Relaxed crystal structures

In3AlN4 (Cm), relaxed in r2SCANh:
{"group": "Cm", "cell": {"a": 12.553, "b": 3.414, "c": 5.936, "beta": 117.88}, "sites": [["In", "2a", 0, 0, 0], ["In", "2a", 0.2425, 0, 0.9051], ["In", "2a", 0.4867, 0, 0.4893], ["Al", "2a", 0.7444, 0, 0.4169], ["N", "2a", 0.1964, 0, 0.2219], ["N", "2a", 0.4327, 0, 0.0971], ["N", "2a", 0.6819, 0, 0.6558], ["N", "2a", 0.9162, 0, 0.5904]]}

In24Al7SbN32 (P1), relaxed in r2SCANh:
{"group": "P1", "cell": {"a": 10.688, "b": 10.709, "c": 10.594, "alpha": 80.3, "beta": 68.4, "gamma": 117.5}, "sites": [["In", "1a", 0.7498, 0.6248, 0.6249], ["In", "1a", 0.3999, 0.4869, 0.593], ["In", "1a", 0.4784, 0.4851, 1.0058], ["In", "1a", 0.9847, 0.9922, 1.0095], ["In", "1a", 0.6486, 0.8586, 0.966], ["In", "1a", 0.7309, 0.8572, 0.3795], ["In", "1a", 0.2438, 0.3691, 0.3797], ["In", "1a", 0.9037, 0.2344, 0.3377], ["In", "1a", 0.9832, 0.2316, 0.7533], ["In", "1a", 0.4944, 0.745, 0.7539], ["In", "1a", 0.1505, 0.6107, 0.7138], ["In", "1a", 0.2294, 0.6079, 0.13], ["In", "1a", 0.743, 0.1197, 0.1296], ["In", "1a", 0.4028, 0.9801, 0.093], ["In", "1a", 0.4836, 0.9827, 0.5021], ["In", "1a", 0.9952, 0.4941, 0.5028], ["In", "1a", 0.6576, 0.3604, 0.4624], ["In", "1a", 0.7369, 0.3564, 0.8771], ["In", "1a", 0.244, 0.8634, 0.8792], ["In", "1a", 0.9017, 0.7365, 0.8425], ["In", "1a", 0.9819, 0.7343, 0.2523], ["In", "1a", 0.4932, 0.2446, 0.253], ["In", "1a", 0.1466, 0.1087, 0.2206], ["In", "1a", 0.229, 0.1024, 0.6278], ["Sb", "1a", 0.3915, 0.2204, 0.8532], ["Al", "1a", 0.654, 0.6151, 0.2122], ["Al", "1a", 0.9098, 0.9895, 0.5846], ["Al", "1a", 0.1424, 0.3712, 0.9675], ["Al", "1a", 0.407, 0.7398, 0.3358], ["Al", "1a", 0.669, 0.1091, 0.704], ["Al", "1a", 0.9017, 0.4928, 0.0869], ["Al", "1a", 0.1595, 0.8664, 0.4578], ["N", "1a", 0.1494, 0.1992, 1.0199], ["N", "1a", 0.3422, 0.3012, 0.215], ["N", "1a", 0.4229, 0.2942, 0.6403], ["N", "1a", 0.5868, 0.4209, 0.8335], ["N", "1a", 0.4454, 0.5744, 0.3659], ["N", "1a", 0.5929, 0.6747, 0.5917], ["N", "1a", 0.6696, 0.6677, 0.0217], ["N", "1a", 0.8254, 0.786, 0.2125], ["N", "1a", 0.7053, 0.9457, 0.7346], ["N", "1a", 0.837, 0.0498, 0.9652], ["N", "1a", 0.9172, 0.04, 0.4002], ["N", "1a", 0.0813, 0.1637, 0.5844], ["N", "1a", 0.9368, 0.3305, 0.1172], ["N", "1a", 0.0927, 0.4245, 0.34], ["N", "1a", 0.168, 0.4187, 0.7718], ["N", "1a", 0.3267, 0.5408, 0.96], ["N", "1a", 0.1979, 0.7011, 0.4863], ["N", "1a", 0.3429, 0.7989, 0.7122], ["N", "1a", 0.4189, 0.7878, 0.1492], ["N", "1a", 0.5796, 0.9133, 0.3342], ["N", "1a", 0.465, 0.0455, 0.8609], ["N", "1a", 0.5916, 0.176, 0.0898], ["N", "1a", 0.6737, 0.1671, 0.5188], ["N", "1a", 0.8326, 0.2885, 0.707], ["N", "1a", 0.6937, 0.4511, 0.2396], ["N", "1a", 0.8444, 0.5518, 0.4647], ["N", "1a", 0.9203, 0.5448, 0.8949], ["N", "1a", 0.0759, 0.6626, 0.0865], ["N", "1a", 0.9527, 0.8274, 0.6119], ["N", "1a", 0.0944, 0.928, 0.8441], ["N", "1a", 0.1717, 0.9189, 0.2692], ["N", "1a", 0.3313, 0.0388, 0.4582]]}

BiIn24Al7N32 (P1), relaxed in r2SCANh:
{"group": "P1", "cell": {"a": 10.688, "b": 10.707, "c": 10.636, "alpha": 80.38, "beta": 68.23, "gamma": 117.34}, "sites": [["In", "1a", 0.7498, 0.6248, 0.6249], ["In", "1a", 0.3973, 0.4857, 0.5907], ["In", "1a", 0.4782, 0.4843, 1.0093], ["In", "1a", 0.9769, 0.9846, 1.0134], ["In", "1a", 0.6447, 0.8552, 0.9683], ["In", "1a", 0.7268, 0.8532, 0.3821], ["In", "1a", 0.2399, 0.3652, 0.3824], ["In", "1a", 0.8982, 0.2296, 0.3421], ["In", "1a", 0.9792, 0.2273, 0.756], ["In", "1a", 0.49, 0.7387, 0.7572], ["In", "1a", 0.1486, 0.6057, 0.7152], ["In", "1a", 0.2254, 0.6025, 0.133], ["In", "1a", 0.739, 0.1155, 0.1325], ["In", "1a", 0.4, 0.9746, 0.0973], ["In", "1a", 0.4799, 0.9787, 0.5049], ["In", "1a", 0.9896, 0.4881, 0.5065], ["In", "1a", 0.6565, 0.3588, 0.4594], ["In", "1a", 0.7367, 0.3554, 0.8799], ["In", "1a", 0.2386, 0.8549, 0.882], ["In", "1a", 0.8999, 0.7333, 0.8438], ["In", "1a", 0.9791, 0.7302, 0.2546], ["In", "1a", 0.4901, 0.2407, 0.2552], ["In", "1a", 0.1412, 0.1042, 0.227], ["In", "1a", 0.2244, 0.098, 0.6267], ["Bi", "1a", 0.3915, 0.2229, 0.8477], ["Al", "1a", 0.6515, 0.6117, 0.2138], ["Al", "1a", 0.9048, 0.9856, 0.5879], ["Al", "1a", 0.1387, 0.3638, 0.9714], ["Al", "1a", 0.4032, 0.7355, 0.3377], ["Al", "1a", 0.6613, 0.1029, 0.71], ["Al", "1a", 0.8997, 0.4888, 0.0884], ["Al", "1a", 0.1565, 0.8622, 0.4594], ["N", "1a", 0.1411, 0.1881, 1.0278], ["N", "1a", 0.3391, 0.2978, 0.2171], ["N", "1a", 0.4214, 0.2963, 0.6231], ["N", "1a", 0.5977, 0.432, 0.8351], ["N", "1a", 0.442, 0.5718, 0.3657], ["N", "1a", 0.5894, 0.6707, 0.5931], ["N", "1a", 0.6695, 0.6672, 0.0238], ["N", "1a", 0.8215, 0.781, 0.2162], ["N", "1a", 0.6995, 0.9401, 0.7385], ["N", "1a", 0.8328, 0.0462, 0.9675], ["N", "1a", 0.9112, 0.0349, 0.4047], ["N", "1a", 0.0757, 0.1598, 0.5862], ["N", "1a", 0.9333, 0.3249, 0.1206], ["N", "1a", 0.0879, 0.4197, 0.3428], ["N", "1a", 0.165, 0.4127, 0.7752], ["N", "1a", 0.3227, 0.5345, 0.9633], ["N", "1a", 0.1932, 0.6954, 0.4892], ["N", "1a", 0.3404, 0.7939, 0.7132], ["N", "1a", 0.4146, 0.782, 0.1525], ["N", "1a", 0.5756, 0.9093, 0.3362], ["N", "1a", 0.4553, 0.0323, 0.8701], ["N", "1a", 0.5886, 0.1727, 0.0912], ["N", "1a", 0.668, 0.1626, 0.5237], ["N", "1a", 0.8267, 0.2831, 0.711], ["N", "1a", 0.6923, 0.448, 0.238], ["N", "1a", 0.841, 0.548, 0.4663], ["N", "1a", 0.9212, 0.543, 0.8966], ["N", "1a", 0.0722, 0.6573, 0.0898], ["N", "1a", 0.9516, 0.826, 0.6135], ["N", "1a", 0.094, 0.9268, 0.8448], ["N", "1a", 0.1683, 0.9152, 0.2712], ["N", "1a", 0.3285, 0.0339, 0.4584]]}

In24Al7BN32 (P1), relaxed in r2SCANh:
{"group": "P1", "cell": {"a": 10.593, "b": 10.72, "c": 10.507, "alpha": 80.68, "beta": 68.16, "gamma": 117.76}, "sites": [["In", "1a", 0.7498, 0.6248, 0.6249], ["In", "1a", 0.41, 0.4971, 0.5856], ["In", "1a", 0.4878, 0.4901, 0.9975], ["In", "1a", 1.0135, 1.0066, 0.9924], ["In", "1a", 0.6632, 0.8652, 0.9583], ["In", "1a", 0.7461, 0.8677, 0.3685], ["In", "1a", 0.2538, 0.3746, 0.373], ["In", "1a", 0.9113, 0.2403, 0.3344], ["In", "1a", 0.9898, 0.238, 0.7465], ["In", "1a", 0.505, 0.7553, 0.7464], ["In", "1a", 0.1496, 0.6123, 0.7139], ["In", "1a", 0.2388, 0.6138, 0.1229], ["In", "1a", 0.7531, 0.1256, 0.1212], ["In", "1a", 0.4111, 0.9804, 0.0905], ["In", "1a", 0.4875, 0.9847, 0.4984], ["In", "1a", 1.0049, 0.501, 0.4982], ["In", "1a", 0.6539, 0.3592, 0.478], ["In", "1a", 0.7137, 0.3456, 0.8712], ["In", "1a", 0.2596, 0.8749, 0.8751], ["In", "1a", 0.9122, 0.7392, 0.8363], ["In", "1a", 0.9881, 0.7348, 0.2476], ["In", "1a", 0.5034, 0.2508, 0.2515], ["In", "1a", 0.1733, 0.1203, 0.1981], ["In", "1a", 0.2436, 0.1158, 0.6307], ["B", "1a", 0.4023, 0.3016, 0.8202], ["Al", "1a", 0.6665, 0.6221, 0.2052], ["Al", "1a", 0.9245, 0.9972, 0.5737], ["Al", "1a", 0.1663, 0.3809, 0.9494], ["Al", "1a", 0.417, 0.7453, 0.3311], ["Al", "1a", 0.6699, 0.1112, 0.7047], ["Al", "1a", 0.9079, 0.4922, 0.0817], ["Al", "1a", 0.166, 0.8728, 0.4542], ["N", "1a", 0.2279, 0.2274, 0.9592], ["N", "1a", 0.3558, 0.309, 0.2068], ["N", "1a", 0.4211, 0.3019, 0.6698], ["N", "1a", 0.5548, 0.4054, 0.8275], ["N", "1a", 0.457, 0.5806, 0.3598], ["N", "1a", 0.6055, 0.687, 0.5813], ["N", "1a", 0.6789, 0.6717, 0.0153], ["N", "1a", 0.8435, 0.7994, 0.1987], ["N", "1a", 0.7194, 0.9548, 0.7252], ["N", "1a", 0.8562, 0.0573, 0.958], ["N", "1a", 0.9404, 0.0541, 0.3809], ["N", "1a", 0.0949, 0.1707, 0.578], ["N", "1a", 0.9555, 0.3318, 0.1067], ["N", "1a", 0.1028, 0.4312, 0.3344], ["N", "1a", 0.176, 0.4266, 0.7631], ["N", "1a", 0.3393, 0.5493, 0.9512], ["N", "1a", 0.2072, 0.7093, 0.4816], ["N", "1a", 0.347, 0.8011, 0.7083], ["N", "1a", 0.4306, 0.7901, 0.1446], ["N", "1a", 0.5908, 0.9207, 0.327], ["N", "1a", 0.4709, 0.0429, 0.8673], ["N", "1a", 0.5987, 0.1806, 0.087], ["N", "1a", 0.6772, 0.1698, 0.5168], ["N", "1a", 0.8386, 0.2937, 0.7007], ["N", "1a", 0.7008, 0.4545, 0.2442], ["N", "1a", 0.8517, 0.5567, 0.4625], ["N", "1a", 0.9095, 0.5355, 0.8937], ["N", "1a", 0.0825, 0.6638, 0.0794], ["N", "1a", 0.9565, 0.8292, 0.6081], ["N", "1a", 0.1056, 0.9286, 0.8361], ["N", "1a", 0.1787, 0.9228, 0.2641], ["N", "1a", 0.3375, 0.0471, 0.4578]]}

In24GaAl7N32 (P1), relaxed in r2SCANh:
{"group": "P1", "cell": {"a": 10.605, "b": 10.623, "c": 10.611, "alpha": 80.42, "beta": 67.91, "gamma": 116.92}, "sites": [["In", "1a", 0.7498, 0.6248, 0.6249], ["In", "1a", 0.4065, 0.4902, 0.5864], ["In", "1a", 0.4855, 0.4867, 1.0004], ["In", "1a", 0.9973, 0.9975, 1.0014], ["In", "1a", 0.6564, 0.8644, 0.962], ["In", "1a", 0.7356, 0.861, 0.3745], ["In", "1a", 0.2484, 0.3734, 0.3762], ["In", "1a", 0.9068, 0.2393, 0.3368], ["In", "1a", 0.9861, 0.236, 0.7495], ["In", "1a", 0.4985, 0.7483, 0.751], ["In", "1a", 0.1569, 0.6145, 0.7115], ["In", "1a", 0.2356, 0.611, 0.1247], ["In", "1a", 0.7484, 0.1233, 0.1262], ["In", "1a", 0.4067, 0.9888, 0.0877], ["In", "1a", 0.486, 0.9861, 0.4994], ["In", "1a", 0.9985, 0.4982, 0.501], ["In", "1a", 0.6578, 0.3648, 0.4606], ["In", "1a", 0.737, 0.361, 0.8746], ["In", "1a", 0.248, 0.8723, 0.876], ["In", "1a", 0.9064, 0.7392, 0.837], ["In", "1a", 0.9859, 0.7361, 0.2493], ["In", "1a", 0.4986, 0.2485, 0.2509], ["In", "1a", 0.156, 0.114, 0.2131], ["In", "1a", 0.2346, 0.1097, 0.624], ["Ga", "1a", 0.4108, 0.2448, 0.8306], ["Al", "1a", 0.6609, 0.62, 0.2058], ["Al", "1a", 0.9109, 0.9948, 0.5808], ["Al", "1a", 0.1599, 0.3704, 0.9563], ["Al", "1a", 0.411, 0.7448, 0.3307], ["Al", "1a", 0.6621, 0.1194, 0.7052], ["Al", "1a", 0.9108, 0.4951, 0.0808], ["Al", "1a", 0.1612, 0.8698, 0.4555], ["N", "1a", 0.1954, 0.2029, 0.9895], ["N", "1a", 0.3472, 0.3052, 0.2111], ["N", "1a", 0.424, 0.2966, 0.6373], ["N", "1a", 0.5877, 0.4219, 0.83], ["N", "1a", 0.4511, 0.5795, 0.3599], ["N", "1a", 0.5973, 0.6802, 0.5858], ["N", "1a", 0.6741, 0.6711, 0.0175], ["N", "1a", 0.8329, 0.792, 0.2052], ["N", "1a", 0.7015, 0.9537, 0.735], ["N", "1a", 0.8469, 0.0553, 0.9608], ["N", "1a", 0.9232, 0.0451, 0.3929], ["N", "1a", 0.0829, 0.1674, 0.5797], ["N", "1a", 0.9505, 0.3294, 0.1105], ["N", "1a", 0.0973, 0.4301, 0.3358], ["N", "1a", 0.1738, 0.4206, 0.7674], ["N", "1a", 0.3331, 0.5426, 0.9549], ["N", "1a", 0.2012, 0.7041, 0.4849], ["N", "1a", 0.3476, 0.8051, 0.7103], ["N", "1a", 0.4237, 0.795, 0.1427], ["N", "1a", 0.5833, 0.9174, 0.3298], ["N", "1a", 0.4521, 0.0746, 0.861], ["N", "1a", 0.5973, 0.1803, 0.0859], ["N", "1a", 0.6741, 0.1705, 0.5172], ["N", "1a", 0.8336, 0.2924, 0.7046], ["N", "1a", 0.7014, 0.4545, 0.2345], ["N", "1a", 0.8475, 0.5553, 0.4607], ["N", "1a", 0.9246, 0.546, 0.8921], ["N", "1a", 0.083, 0.6672, 0.0801], ["N", "1a", 0.9521, 0.8299, 0.6099], ["N", "1a", 0.0975, 0.9304, 0.836], ["N", "1a", 0.1738, 0.9204, 0.2673], ["N", "1a", 0.3336, 0.0422, 0.4542]]}

YIn24Al7N32 (P1), relaxed in r2SCANh:
{"group": "P1", "cell": {"a": 10.662, "b": 10.676, "c": 10.655, "alpha": 80.47, "beta": 68.05, "gamma": 117.21}, "sites": [["In", "1a", 0.7498, 0.6248, 0.6249], ["In", "1a", 0.4007, 0.4884, 0.5841], ["In", "1a", 0.4826, 0.4861, 1.0049], ["In", "1a", 0.98, 0.9873, 1.0104], ["In", "1a", 0.648, 0.8583, 0.9649], ["In", "1a", 0.7282, 0.855, 0.3792], ["In", "1a", 0.2417, 0.3681, 0.3792], ["In", "1a", 0.899, 0.2323, 0.3405], ["In", "1a", 0.981, 0.2302, 0.7529], ["In", "1a", 0.4914, 0.7396, 0.7544], ["In", "1a", 0.1518, 0.6079, 0.7119], ["In", "1a", 0.2281, 0.6044, 0.1297], ["In", "1a", 0.7408, 0.118, 0.1297], ["In", "1a", 0.402, 0.9789, 0.0934], ["In", "1a", 0.4813, 0.9813, 0.5023], ["In", "1a", 0.9903, 0.49, 0.5043], ["In", "1a", 0.657, 0.3624, 0.4548], ["In", "1a", 0.7375, 0.3594, 0.8769], ["In", "1a", 0.2409, 0.8577, 0.8794], ["In", "1a", 0.9047, 0.7377, 0.8397], ["In", "1a", 0.9809, 0.732, 0.2521], ["In", "1a", 0.4926, 0.2433, 0.2523], ["In", "1a", 0.1444, 0.1073, 0.2233], ["In", "1a", 0.227, 0.1026, 0.6202], ["Y", "1a", 0.3945, 0.2285, 0.8359], ["Al", "1a", 0.6547, 0.6149, 0.209], ["Al", "1a", 0.9047, 0.9885, 0.5849], ["Al", "1a", 0.1451, 0.364, 0.9665], ["Al", "1a", 0.4052, 0.7389, 0.3336], ["Al", "1a", 0.6587, 0.1071, 0.7094], ["Al", "1a", 0.9041, 0.491, 0.0838], ["Al", "1a", 0.1575, 0.8641, 0.4566], ["N", "1a", 0.1606, 0.1916, 1.0138], ["N", "1a", 0.3415, 0.3008, 0.2142], ["N", "1a", 0.4221, 0.2991, 0.6143], ["N", "1a", 0.5968, 0.4314, 0.8329], ["N", "1a", 0.4449, 0.576, 0.3601], ["N", "1a", 0.5916, 0.6731, 0.5893], ["N", "1a", 0.6734, 0.6708, 0.0197], ["N", "1a", 0.8244, 0.784, 0.2123], ["N", "1a", 0.6978, 0.9436, 0.7371], ["N", "1a", 0.8365, 0.0495, 0.9643], ["N", "1a", 0.9132, 0.0378, 0.4005], ["N", "1a", 0.0754, 0.1623, 0.5824], ["N", "1a", 0.9388, 0.3256, 0.1164], ["N", "1a", 0.0898, 0.4228, 0.3395], ["N", "1a", 0.1684, 0.4146, 0.7719], ["N", "1a", 0.3256, 0.5363, 0.9602], ["N", "1a", 0.1947, 0.6972, 0.4866], ["N", "1a", 0.343, 0.7972, 0.7104], ["N", "1a", 0.4171, 0.7863, 0.1479], ["N", "1a", 0.5774, 0.9121, 0.333], ["N", "1a", 0.4515, 0.0467, 0.8677], ["N", "1a", 0.5916, 0.176, 0.0876], ["N", "1a", 0.6685, 0.1655, 0.5218], ["N", "1a", 0.8277, 0.2855, 0.7087], ["N", "1a", 0.6967, 0.4512, 0.2325], ["N", "1a", 0.8423, 0.5503, 0.4633], ["N", "1a", 0.9249, 0.5462, 0.8931], ["N", "1a", 0.0753, 0.6599, 0.0861], ["N", "1a", 0.9522, 0.8285, 0.6113], ["N", "1a", 0.1005, 0.9338, 0.8394], ["N", "1a", 0.1695, 0.9169, 0.269], ["N", "1a", 0.3301, 0.0357, 0.4541]]}

LuIn24Al7N32 (P1), relaxed in r2SCANh:
{"group": "P1", "cell": {"a": 10.65, "b": 10.666, "c": 10.645, "alpha": 80.45, "beta": 68.02, "gamma": 117.15}, "sites": [["In", "1a", 0.7498, 0.6248, 0.6249], ["In", "1a", 0.4015, 0.4885, 0.5849], ["In", "1a", 0.4828, 0.486, 1.0043], ["In", "1a", 0.9832, 0.989, 1.0088], ["In", "1a", 0.6494, 0.8593, 0.9645], ["In", "1a", 0.7294, 0.856, 0.3785], ["In", "1a", 0.2429, 0.369, 0.3789], ["In", "1a", 0.9004, 0.2335, 0.3399], ["In", "1a", 0.9818, 0.2312, 0.7524], ["In", "1a", 0.4926, 0.7411, 0.754], ["In", "1a", 0.1525, 0.609, 0.7121], ["In", "1a", 0.2293, 0.6054, 0.1289], ["In", "1a", 0.7421, 0.1188, 0.1293], ["In", "1a", 0.4027, 0.9805, 0.0926], ["In", "1a", 0.4821, 0.9821, 0.5019], ["In", "1a", 0.9918, 0.4914, 0.5039], ["In", "1a", 0.657, 0.3625, 0.4562], ["In", "1a", 0.7372, 0.3594, 0.8766], ["In", "1a", 0.242, 0.8603, 0.8789], ["In", "1a", 0.9047, 0.7377, 0.8394], ["In", "1a", 0.9817, 0.7326, 0.2517], ["In", "1a", 0.4935, 0.2441, 0.2522], ["In", "1a", 0.1464, 0.1083, 0.2216], ["In", "1a", 0.2283, 0.1038, 0.6212], ["Lu", "1a", 0.3972, 0.231, 0.836], ["Al", "1a", 0.6556, 0.6156, 0.2087], ["Al", "1a", 0.9057, 0.9894, 0.5844], ["Al", "1a", 0.1476, 0.3649, 0.9649], ["Al", "1a", 0.4061, 0.7397, 0.3333], ["Al", "1a", 0.6591, 0.1091, 0.7089], ["Al", "1a", 0.905, 0.4915, 0.0835], ["Al", "1a", 0.158, 0.8649, 0.4567], ["N", "1a", 0.167, 0.1938, 1.0093], ["N", "1a", 0.3424, 0.3014, 0.2138], ["N", "1a", 0.4223, 0.2983, 0.6195], ["N", "1a", 0.5947, 0.4292, 0.8323], ["N", "1a", 0.4459, 0.5764, 0.3604], ["N", "1a", 0.5925, 0.6743, 0.5888], ["N", "1a", 0.6732, 0.6705, 0.0196], ["N", "1a", 0.8257, 0.7853, 0.2112], ["N", "1a", 0.6984, 0.9453, 0.7369], ["N", "1a", 0.8383, 0.0504, 0.9639], ["N", "1a", 0.9149, 0.0389, 0.3992], ["N", "1a", 0.0767, 0.163, 0.5821], ["N", "1a", 0.9408, 0.3262, 0.1155], ["N", "1a", 0.0911, 0.424, 0.339], ["N", "1a", 0.1691, 0.4156, 0.7713], ["N", "1a", 0.3268, 0.5373, 0.9594], ["N", "1a", 0.1958, 0.6983, 0.4865], ["N", "1a", 0.3437, 0.7985, 0.7106], ["N", "1a", 0.4181, 0.7877, 0.1472], ["N", "1a", 0.5783, 0.9128, 0.3326], ["N", "1a", 0.4517, 0.0519, 0.8665], ["N", "1a", 0.5925, 0.1766, 0.0875], ["N", "1a", 0.6695, 0.1662, 0.521], ["N", "1a", 0.8287, 0.2865, 0.7081], ["N", "1a", 0.6973, 0.4516, 0.2332], ["N", "1a", 0.8432, 0.5511, 0.4629], ["N", "1a", 0.9244, 0.5458, 0.8932], ["N", "1a", 0.0765, 0.661, 0.0851], ["N", "1a", 0.952, 0.8286, 0.6112], ["N", "1a", 0.0993, 0.9326, 0.839], ["N", "1a", 0.1701, 0.9173, 0.269], ["N", "1a", 0.3306, 0.0367, 0.4544]]}

ScIn24Al7N32 (P1), relaxed in r2SCANh:
{"group": "P1", "cell": {"a": 10.633, "b": 10.65, "c": 10.628, "alpha": 80.43, "beta": 68, "gamma": 117.09}, "sites": [["In", "1a", 0.7498, 0.6248, 0.6249], ["In", "1a", 0.4032, 0.4889, 0.5859], ["In", "1a", 0.4835, 0.486, 1.0025], ["In", "1a", 0.9888, 0.9928, 1.006], ["In", "1a", 0.6521, 0.8611, 0.9636], ["In", "1a", 0.7317, 0.8579, 0.3769], ["In", "1a", 0.2451, 0.3708, 0.3778], ["In", "1a", 0.9028, 0.2357, 0.3388], ["In", "1a", 0.9835, 0.233, 0.7513], ["In", "1a", 0.4948, 0.7439, 0.7528], ["In", "1a", 0.1539, 0.6111, 0.712], ["In", "1a", 0.2316, 0.6076, 0.1273], ["In", "1a", 0.7445, 0.1207, 0.128], ["In", "1a", 0.4043, 0.9835, 0.0908], ["In", "1a", 0.4836, 0.9836, 0.5009], ["In", "1a", 0.9944, 0.4941, 0.5027], ["In", "1a", 0.6572, 0.3632, 0.4583], ["In", "1a", 0.7368, 0.3598, 0.8756], ["In", "1a", 0.2447, 0.8653, 0.8777], ["In", "1a", 0.9054, 0.7384, 0.8386], ["In", "1a", 0.9833, 0.734, 0.2507], ["In", "1a", 0.4955, 0.2459, 0.2517], ["In", "1a", 0.1499, 0.1105, 0.2185], ["In", "1a", 0.2309, 0.1062, 0.6222], ["Sc", "1a", 0.4019, 0.2356, 0.8345], ["Al", "1a", 0.6575, 0.6173, 0.2077], ["Al", "1a", 0.9078, 0.9914, 0.583], ["Al", "1a", 0.1519, 0.367, 0.9619], ["Al", "1a", 0.4079, 0.7417, 0.3324], ["Al", "1a", 0.6603, 0.1127, 0.7076], ["Al", "1a", 0.907, 0.4929, 0.0825], ["Al", "1a", 0.1593, 0.8668, 0.4562], ["N", "1a", 0.1782, 0.1982, 1.0015], ["N", "1a", 0.3443, 0.303, 0.2128], ["N", "1a", 0.4229, 0.2974, 0.6276], ["N", "1a", 0.5907, 0.4252, 0.8311], ["N", "1a", 0.4479, 0.5776, 0.3604], ["N", "1a", 0.5944, 0.6766, 0.5877], ["N", "1a", 0.6733, 0.6703, 0.0188], ["N", "1a", 0.8285, 0.788, 0.2088], ["N", "1a", 0.6999, 0.9485, 0.736], ["N", "1a", 0.8415, 0.0522, 0.9628], ["N", "1a", 0.9181, 0.0413, 0.3969], ["N", "1a", 0.0792, 0.1647, 0.5811], ["N", "1a", 0.9443, 0.3277, 0.1136], ["N", "1a", 0.0935, 0.4264, 0.3378], ["N", "1a", 0.1707, 0.4176, 0.7699], ["N", "1a", 0.329, 0.5394, 0.9577], ["N", "1a", 0.198, 0.7007, 0.4859], ["N", "1a", 0.3451, 0.801, 0.7106], ["N", "1a", 0.4203, 0.7904, 0.1456], ["N", "1a", 0.5802, 0.9146, 0.3315], ["N", "1a", 0.4528, 0.0611, 0.864], ["N", "1a", 0.5944, 0.1781, 0.0869], ["N", "1a", 0.6714, 0.1678, 0.5196], ["N", "1a", 0.8307, 0.2887, 0.7067], ["N", "1a", 0.6988, 0.4528, 0.234], ["N", "1a", 0.8449, 0.5528, 0.4621], ["N", "1a", 0.924, 0.5457, 0.8929], ["N", "1a", 0.079, 0.6635, 0.0831], ["N", "1a", 0.9521, 0.8291, 0.6107], ["N", "1a", 0.0986, 0.9318, 0.8379], ["N", "1a", 0.1716, 0.9186, 0.2683], ["N", "1a", 0.3318, 0.0389, 0.4544]]}

In24Al7SbN32 (P1), relaxed in HSEsol:
{"group": "P1", "cell": {"a": 10.623, "b": 10.644, "c": 10.522, "alpha": 80.29, "beta": 68.42, "gamma": 117.57}, "sites": [["In", "1a", 0.7498, 0.6248, 0.6249], ["In", "1a", 0.4006, 0.4873, 0.5928], ["In", "1a", 0.4791, 0.4857, 1.0052], ["In", "1a", 0.9858, 0.9929, 1.0087], ["In", "1a", 0.6495, 0.8593, 0.9656], ["In", "1a", 0.7318, 0.8579, 0.3789], ["In", "1a", 0.2444, 0.3696, 0.3791], ["In", "1a", 0.9044, 0.2351, 0.3374], ["In", "1a", 0.984, 0.2323, 0.7528], ["In", "1a", 0.4951, 0.7459, 0.7532], ["In", "1a", 0.1509, 0.6112, 0.7136], ["In", "1a", 0.2303, 0.6088, 0.1294], ["In", "1a", 0.7435, 0.12, 0.1291], ["In", "1a", 0.4034, 0.9807, 0.0925], ["In", "1a", 0.4842, 0.9834, 0.5017], ["In", "1a", 0.9958, 0.4946, 0.5022], ["In", "1a", 0.6576, 0.3607, 0.4628], ["In", "1a", 0.7369, 0.3569, 0.8767], ["In", "1a", 0.2448, 0.8641, 0.8788], ["In", "1a", 0.9025, 0.737, 0.8422], ["In", "1a", 0.9825, 0.7349, 0.2519], ["In", "1a", 0.4937, 0.2449, 0.2526], ["In", "1a", 0.1479, 0.1094, 0.2196], ["In", "1a", 0.2301, 0.1034, 0.6275], ["Sb", "1a", 0.3902, 0.2197, 0.8544], ["Al", "1a", 0.6544, 0.6153, 0.212], ["Al", "1a", 0.9107, 0.9898, 0.5841], ["Al", "1a", 0.1434, 0.3722, 0.9666], ["Al", "1a", 0.4074, 0.7401, 0.3357], ["Al", "1a", 0.6696, 0.1095, 0.7037], ["Al", "1a", 0.9019, 0.493, 0.0868], ["Al", "1a", 0.1598, 0.8666, 0.4576], ["N", "1a", 0.1529, 0.2006, 1.0173], ["N", "1a", 0.343, 0.3019, 0.2145], ["N", "1a", 0.4231, 0.2948, 0.6405], ["N", "1a", 0.5866, 0.421, 0.8336], ["N", "1a", 0.4455, 0.5741, 0.3663], ["N", "1a", 0.5937, 0.6755, 0.5912], ["N", "1a", 0.6705, 0.6686, 0.0205], ["N", "1a", 0.8269, 0.7873, 0.2121], ["N", "1a", 0.7056, 0.9455, 0.7347], ["N", "1a", 0.8382, 0.0505, 0.9648], ["N", "1a", 0.9186, 0.0412, 0.3985], ["N", "1a", 0.0827, 0.1649, 0.5841], ["N", "1a", 0.9369, 0.33, 0.1175], ["N", "1a", 0.0935, 0.4253, 0.3396], ["N", "1a", 0.169, 0.4199, 0.7703], ["N", "1a", 0.3283, 0.5423, 0.9595], ["N", "1a", 0.1979, 0.7009, 0.4867], ["N", "1a", 0.3434, 0.7995, 0.7119], ["N", "1a", 0.4199, 0.7888, 0.1481], ["N", "1a", 0.5809, 0.9145, 0.3339], ["N", "1a", 0.4652, 0.0454, 0.8611], ["N", "1a", 0.5923, 0.1766, 0.0896], ["N", "1a", 0.6745, 0.168, 0.5176], ["N", "1a", 0.8339, 0.2898, 0.7067], ["N", "1a", 0.6934, 0.4506, 0.2403], ["N", "1a", 0.8449, 0.5524, 0.4645], ["N", "1a", 0.9208, 0.5453, 0.8939], ["N", "1a", 0.0771, 0.6635, 0.0863], ["N", "1a", 0.9526, 0.8269, 0.6123], ["N", "1a", 0.0952, 0.9285, 0.8436], ["N", "1a", 0.1725, 0.9197, 0.2682], ["N", "1a", 0.3325, 0.04, 0.4581]]}
